Relaxed crystal structures

HgMn(SCN)4 (I-4), relaxed in r2SCAN:
{"group": "I-4", "cell": {"a": 11.346, "c": 4.428}, "sites": [["Hg", "2a", 0, 0, 0], ["Mn", "2c", 0, 0.5, 0.25], ["C", "8g", 0.0782, 0.271, 0.8798], ["N", "8g", 0.048, 0.3565, 0.005], ["S", "8g", 0.1232, 0.1535, 0.6999]]}

MnCO3 (R-3c), relaxed in r2SCAN:
{"group": "R-3c", "cell": {"a": 4.772, "c": 15.578}, "sites": [["Mn", "6b", 0, 0, 0], ["C", "6a", 0, 0, 0.25], ["O", "18e", 0.2696, 0, 0.25]]}

MnCN2 (Pnnm), relaxed in r2SCAN:
{"group": "Pnnm", "cell": {"a": 4.786, "b": 5.547, "c": 3.298}, "sites": [["Mn", "2a", 0, 0, 0], ["C", "2c", 0, 0.5, 0], ["N", "4g", 0.2109, 0.3736, 0]]}

Mn2(CN2)S (P-6m2), relaxed in r2SCAN:
{"group": "P-6m2", "cell": {"a": 3.452, "c": 7.791}, "sites": [["Mn", "2g", 0, 0, 0.2007], ["S", "1c", "1/3", "2/3", 0], ["C", "1f", "2/3", "1/3", 0.5], ["N", "2i", "2/3", "1/3", 0.3419]]}

Mn2O(CN2) (C2), relaxed in r2SCAN:
{"group": "C2", "cell": {"a": 3.358, "b": 5.46, "c": 7.418, "beta": 96.73}, "sites": [["Mn", "4c", 0.888, 0.278, 0.1768], ["O", "2a", 0, -0.0091, 0], ["C", "2b", 0, 0.6249, 0.5], ["N", "4c", 0.9477, 0.624, 0.3333]]}

Mn4O(CN2)3 (C2), relaxed in r2SCAN:
{"group": "C2", "cell": {"a": 3.329, "b": 5.604, "c": 16.922, "beta": 92.89}, "sites": [["Mn", "4c", 0.8625, 0.289, 0.0764], ["Mn", "4c", 0.9635, 0.2998, 0.3585], ["O", "2a", 0, -0.0002, 0], ["C", "4c", 0.9246, 0.634, 0.217], ["C", "2b", 0, 0.9658, 0.5], ["N", "4c", 0.8991, 0.6329, 0.1442], ["N", "4c", 0.9463, 0.6342, 0.2896], ["N", "4c", 0.9813, 0.9655, 0.4273]]}
